Relaxed point defects in La2PtGe (P21/m)

Each is one defect in a periodic cell, named by the atoms that it adds and removes. Nearby atoms may have rearranged, and its site needn't be the most stable one. Unless it was free, the lattice is the bulk crystal's, which may come from another functional.

One interstitial N atom (Ge4La8NPt4), relaxed in r2SCAN with the lattice free:
17
Lattice="6.2343 4.3986 0.0915 -6.2344 4.3985 -0.0915 -9.1688 -0.0001 7.8253" pbc="T T T"
La -1.695 3.279 0.712
La -1.695 7.709 0.712
Ge -4.765 3.358 1.537
Ge 1.47 3.231 1.628
Pt -3.673 1.095 2.056
Pt -2.9 5.494 2.369
N -8.187 5.494 3.28
La -5.907 5.494 3.603
La 0.073 5.494 3.633
La -9.16 3.488 4.27
La -2.926 3.101 4.362
Pt -5.987 3.255 5.705
Pt -5.987 7.732 5.705
Ge -10.642 5.494 6.275
Ge -4.365 5.494 6.407
La -7.54 1.095 7.147
La -7.552 5.494 7.094
